Relaxed crystal structures

Ti5Ge (P63/mmc), relaxed in r2SCAN:
{"group": "P6_3/mmc", "cell": {"a": 4.529, "c": 11.249}, "sites": [["Ti", "2c", "1/3", "2/3", 0.25], ["Ti", "4e", 0, 0, 0.1246], ["Ti", "4f", "1/3", "2/3", 0.5174], ["Ge", "2d", "1/3", "2/3", 0.75]]}

Ti5Ge (Cmcm), relaxed in r2SCAN:
{"group": "Cmcm", "cell": {"a": 3.206, "b": 10.092, "c": 12.543}, "sites": [["Ti", "4c", 0, 0.7523, 0.25], ["Ti", "8f", 0, 0.4365, 0.1082], ["Ti", "8f", 0, 0.168, 0.061], ["Ge", "4c", 0, 0.0402, 0.25]]}

Ti5Ge (P21/m), relaxed in r2SCAN:
{"group": "P2_1/m", "cell": {"a": 5.486, "b": 4.651, "c": 8.782, "beta": 117.84}, "sites": [["Ge", "2e", 0.1701, 0.25, 0.8922], ["Ti", "2e", 0.6907, 0.25, 0.9188], ["Ti", "2e", 0.1736, 0.25, 0.2363], ["Ti", "2e", 0.6771, 0.25, 0.2331], ["Ti", "2e", 0.1837, 0.25, 0.575], ["Ti", "2e", 0.6813, 0.25, 0.5767]]}

Ti5Ge (C2/m), no spin, relaxed in r2SCAN:
{"group": "C2/m", "cell": {"a": 23.093, "b": 3.689, "c": 9.521, "beta": 94.44}, "sites": [["Ti", "2a", 0, 0, 0], ["Ti", "2c", 0, 0, 0.5], ["Ge", "4i", 0.9522, 0, 0.7445], ["Ge", "4i", 0.1004, 0, 0.9022], ["Ti", "4i", 0.5364, 0, 0.7543], ["Ti", "4i", 0.3966, 0, 0.8889], ["Ti", "4i", 0.4179, 0, 0.5438], ["Ti", "4i", 0.6787, 0, 0.8296], ["Ti", "4i", 0.84, 0, 0.6466], ["Ti", "4i", 0.1328, 0, 0.6357], ["Ti", "4i", 0.2068, 0, 0.0357], ["Ti", "4i", 0.2698, 0, 0.7631], ["Ti", "4i", 0.7166, 0, 0.5602]]}

Ti5Ge (C2/m), relaxed in r2SCAN:
{"group": "I2/m", "cell": {"a": 9.329, "b": 3.756, "c": 5.954, "beta": 72.33}, "sites": [["Ge", "2a", 0, 0, 0], ["Ti", "2c", 0, 0, 0.5], ["Ti", "4i", 0.3394, 0, 0.3314], ["Ti", "4i", 0.3294, 0, 0.8314]]}

Ti5Ge (P21/m), relaxed in r2SCAN:
{"group": "P2_1/m", "cell": {"a": 8.503, "b": 4.577, "c": 5.142, "beta": 96.61}, "sites": [["Ge", "2e", 0.1597, 0.25, 0.1706], ["Ti", "2e", 0.4854, 0.25, 0.1588], ["Ti", "2e", 0.8255, 0.25, 0.1218], ["Ti", "2e", -0.0257, 0.25, 0.6447], ["Ti", "2e", 0.3057, 0.25, 0.6734], ["Ti", "2e", 0.6443, 0.25, 0.6499]]}

Ti5Ge (Cmmm), relaxed in r2SCAN:
{"group": "Cmmm", "cell": {"a": 12.747, "b": 18.938, "c": 3.358}, "sites": [["Ti", "2a", 0, 0, 0], ["Ti", "2c", 0.5, 0, 0.5], ["Ti", "4g", 0.2944, 0, 0], ["Ti", "4i", 0, 0.1599, 0], ["Ti", "4i", 0, 0.3665, 0], ["Ti", "8p", 0.237, 0.176, 0], ["Ti", "8q", 0.107, 0.2571, 0.5], ["Ti", "8q", 0.1371, 0.0745, 0.5], ["Ge", "8q", 0.1504, 0.3999, 0.5]]}

Ti5Ge (Cmcm), relaxed in r2SCAN:
{"group": "Cmcm", "cell": {"a": 5.518, "b": 31.042, "c": 4.604}, "sites": [["Ge", "4c", 0, 0.054, 0.25], ["Ge", "4c", 0, 0.3913, 0.25], ["Ti", "4c", 0, 0.5609, 0.25], ["Ti", "4c", 0, 0.8973, 0.25], ["Ti", "8g", 0.2514, 0.9757, 0.25], ["Ti", "8g", 0.2535, 0.14, 0.25], ["Ti", "8g", 0.2494, 0.8121, 0.25], ["Ti", "4c", 0, 0.2258, 0.25], ["Ti", "4c", 0, 0.7259, 0.25]]}

Ti5Ge (P21/m), relaxed in r2SCAN:
{"group": "P2_1/m", "cell": {"a": 5.497, "b": 4.575, "c": 15.757, "beta": 94.97}, "sites": [["Ti", "2e", 0.2621, 0.75, 0.0469], ["Ti", "2e", 0.761, 0.75, 0.0468], ["Ge", "2e", 0.0271, 0.25, 0.109], ["Ti", "2e", 0.53, 0.25, 0.1212], ["Ge", "2e", 0.5511, 0.75, 0.2064], ["Ti", "2e", 0.0509, 0.75, 0.2047], ["Ti", "2e", 0.3202, 0.25, 0.285], ["Ti", "2e", 0.8225, 0.25, 0.2841], ["Ti", "2e", 0.0937, 0.75, 0.3742], ["Ti", "2e", 0.5937, 0.75, 0.3736], ["Ti", "2e", 0.1155, 0.25, 0.4579], ["Ti", "2e", 0.6134, 0.25, 0.4554]]}

Ti5Ge (P21/m), relaxed in r2SCAN:
{"group": "P2_1/m", "cell": {"a": 5.486, "b": 4.651, "c": 10.369, "beta": 131.51}, "sites": [["Ti", "2e", 0.2889, 0.25, 0.233], ["Ti", "2e", 0.4663, 0.25, 0.575], ["Ti", "2e", 0.6469, 0.25, 0.9188], ["Ti", "2e", 0.7993, 0.25, 0.2365], ["Ti", "2e", 0.9722, 0.25, 0.5768], ["Ge", "2e", 0.1144, 0.25, 0.8923]]}

Ti5Ge (P-1), relaxed in r2SCAN:
{"group": "P-1", "cell": {"a": 6.911, "b": 7.659, "c": 17.657, "alpha": 78.13, "beta": 89.1, "gamma": 63.27}, "sites": [["Ti", "2i", 0.002, 0.3138, 0.0261], ["Ti", "2i", 0.0405, 0.6472, 0.7074], ["Ti", "2i", 0.0421, 0.6614, 0.5066], ["Ti", "2i", 0.0554, 0.6917, 0.239], ["Ti", "2i", 0.1194, 0.034, 0.1754], ["Ti", "2i", 0.1611, 0.3556, 0.8799], ["Ti", "2i", 0.1607, 0.9196, 0.562], ["Ti", "2i", 0.1602, 0.9669, 0.9487], ["Ti", "2i", 0.2298, 0.8003, 0.3753], ["Ti", "2i", 0.2611, 0.6915, 0.1018], ["Ti", "2i", 0.2697, 0.1989, 0.6258], ["Ti", "2i", 0.2382, 0.3439, 0.1625], ["Ti", "2i", 0.3141, 0.6405, 0.8477], ["Ti", "2i", 0.34, 0.0792, 0.4381], ["Ti", "2i", 0.3582, -0.0068, 0.8151], ["Ti", "2i", 0.423, 0.3569, 0.0177], ["Ti", "2i", 0.4332, 0.9569, 0.0699], ["Ti", "2i", 0.4597, 0.3395, 0.4934], ["Ti", "2i", 0.4661, 0.3361, 0.2994], ["Ti", "2i", 0.4762, 0.3031, 0.767], ["Ge", "2i", 0.1372, 0.9455, 0.7114], ["Ge", "2i", 0.1351, 0.4906, 0.3847], ["Ge", "2i", 0.3637, 0.5062, 0.6176], ["Ge", "2i", 0.3578, 0.0466, 0.2895]]}
